Relaxed structures: Fm-3m TiN(100) on I4/mmm Ca4Bi2O(001)

5 cells of TiN(100) on 2 of Ca4Bi2O(001), with [031] along [1-10]; the film is strained by −0.2% and −0.2% in the plane and +0.3% along its normal. The learned potential PET-MAD placed the film on the substrate, for up to three pairs of terminations. DFT then relaxed up to 6 Å on each side of the interface, with the rest of the substrate held and the rest of the film rigid, and the same atoms of each slab alone.

The interface (12 Bi, 24 Ca, 30 N, 6 O and 30 Ti atoms), relaxed in r2SCAN+rVV10:
102
Lattice="4.7218 4.7218 0 -4.7218 4.7218 0 0 0 50.4" pbc="T T F"
Ca -0.003 4.722 7.665
Ca 4.719 4.722 7.665
Bi 2.355 2.361 7.808
Bi 2.355 7.083 7.808
O -0.001 4.72 10.126
O 4.721 4.72 10.126
Ca 0 2.36 10.191
Ca -2.363 4.721 10.19
Ca 2.358 4.721 10.19
Ca -0.001 7.082 10.191
Bi -2.361 2.361 12.509
Bi 2.361 2.361 12.509
Ca 0 0 12.881
Ca 0 4.722 12.881
Ca -2.361 2.361 15.739
Ca 2.361 2.361 15.739
Bi 0 0 16.11
Bi 0 4.722 16.11
O -2.361 2.361 18.426
Ca 0 2.361 18.426
O 2.361 2.361 18.426
Ca -2.361 4.722 18.426
Ca 2.361 4.722 18.426
Ca 0 7.083 18.426
Bi 0 0 20.742
Bi 0 4.722 20.742
Ca -2.361 2.361 21.114
Ca 2.361 2.361 21.114
Ca 0 0 23.972
Ca 0 4.722 23.972
Bi -2.361 2.361 24.343
Bi 2.361 2.361 24.343
O 0 4.73 26.562
Ca 2.344 4.735 26.627
Ca -0.008 7.067 26.631
Ca 0.012 2.382 26.657
Ca -2.341 4.715 26.664
O 0.002 9.439 26.713
Bi -2.331 2.369 28.992
Bi 2.341 2.373 28.997
Ca -0.046 9.395 29.137
Ca 0.064 4.806 29.455
N 0.17 4.978 31.922
N -0.744 2.141 32.127
N 3.038 4.059 32.094
N 1.106 7.843 32.121
Ti 1.151 3.055 32.2
Ti -1.75 4.019 32.23
N -2.665 5.909 32.155
Ti 2.1 5.954 32.169
Ti -0.787 6.901 32.205
Ti 0.187 0.275 32.333
N 1.122 3.097 34.216
N -1.71 4.045 34.224
Ti 0.187 4.985 34.191
N 2.071 5.928 34.205
N -0.761 6.878 34.214
N 0.181 0.264 34.265
Ti -0.767 2.171 34.262
Ti 2.993 4.047 34.252
Ti -2.633 5.936 34.271
Ti 1.123 7.795 34.261
Ti 0.179 0.267 36.339
Ti 1.131 3.105 36.314
Ti -1.702 4.036 36.318
Ti 2.063 5.933 36.311
Ti -0.766 6.87 36.315
N -0.763 2.154 36.375
N 3.014 4.043 36.371
N 0.181 4.987 36.35
N -2.651 5.931 36.379
N 1.125 7.819 36.374
N 0.183 0.264 38.447
N 1.127 3.097 38.447
N -1.706 4.041 38.447
N 2.072 5.93 38.447
N -0.761 6.874 38.447
Ti -0.763 2.154 38.477
Ti 3.014 4.043 38.477
Ti 0.181 4.987 38.477
Ti -2.652 5.932 38.477
Ti 1.125 7.821 38.477
Ti 0.181 0.264 40.559
N -0.761 2.152 40.579
Ti 1.125 3.097 40.559
Ti -1.708 4.041 40.559
N 3.016 4.041 40.579
N 0.183 4.985 40.579
N -2.65 5.93 40.579
Ti 2.07 5.93 40.559
Ti -0.763 6.875 40.559
N 1.127 7.818 40.579
Ti -0.762 2.152 42.562
Ti 3.016 4.041 42.562
Ti 0.183 4.986 42.562
Ti -2.65 5.93 42.562
Ti 1.127 7.819 42.562
N 0.184 0.265 42.747
N 1.128 3.098 42.747
N -1.705 4.043 42.747
N 2.072 5.931 42.747
N -0.761 6.876 42.747

The strained slab of Fm-3m TiN(100) alone (30 N and 30 Ti atoms), relaxed in r2SCAN+rVV10:
60
Lattice="4.7218 4.7218 0 -4.7218 4.7218 0 0 0 24" pbc="T T F"
N -0.76 2.159 6.67
N 3.018 4.048 6.67
N 0.185 4.992 6.67
N -2.649 5.937 6.67
N 1.129 7.825 6.67
Ti 0.185 0.271 6.846
Ti 1.129 3.104 6.846
Ti -1.704 4.048 6.846
Ti 2.073 5.936 6.846
Ti -0.76 6.881 6.846
N 0.185 0.271 8.819
N 1.129 3.103 8.819
N -1.704 4.048 8.819
N 2.074 5.937 8.819
N -0.759 6.881 8.82
Ti -0.76 2.159 8.856
Ti 3.018 4.048 8.856
Ti 0.185 4.992 8.856
Ti -2.648 5.936 8.856
Ti 1.129 7.826 8.856
Ti 0.186 0.27 10.91
Ti 1.13 3.103 10.91
Ti -1.704 4.048 10.91
Ti 2.074 5.936 10.91
Ti -0.759 6.881 10.91
N -0.759 2.159 10.971
N 3.019 4.048 10.971
N 0.185 4.992 10.971
N -2.648 5.937 10.971
N 1.13 7.825 10.971
N 0.187 0.27 13.046
N 1.131 3.103 13.046
N -1.702 4.047 13.046
N 2.075 5.936 13.046
N -0.758 6.88 13.046
Ti -0.76 2.16 13.076
Ti 3.018 4.049 13.076
Ti 0.185 4.993 13.076
Ti -2.649 5.938 13.076
Ti 1.129 7.826 13.076
Ti 0.185 0.27 15.157
N -0.758 2.158 15.177
Ti 1.129 3.103 15.157
Ti -1.704 4.047 15.157
N 3.02 4.047 15.177
N 0.187 4.991 15.177
N -2.646 5.935 15.177
Ti 2.074 5.936 15.157
Ti -0.76 6.88 15.157
N 1.131 7.824 15.177
Ti -0.758 2.158 17.161
Ti 3.02 4.047 17.161
Ti 0.186 4.991 17.161
Ti -2.647 5.936 17.161
Ti 1.131 7.824 17.161
N 0.187 0.271 17.345
N 1.132 3.104 17.345
N -1.701 4.048 17.345
N 2.076 5.937 17.345
N -0.757 6.881 17.345
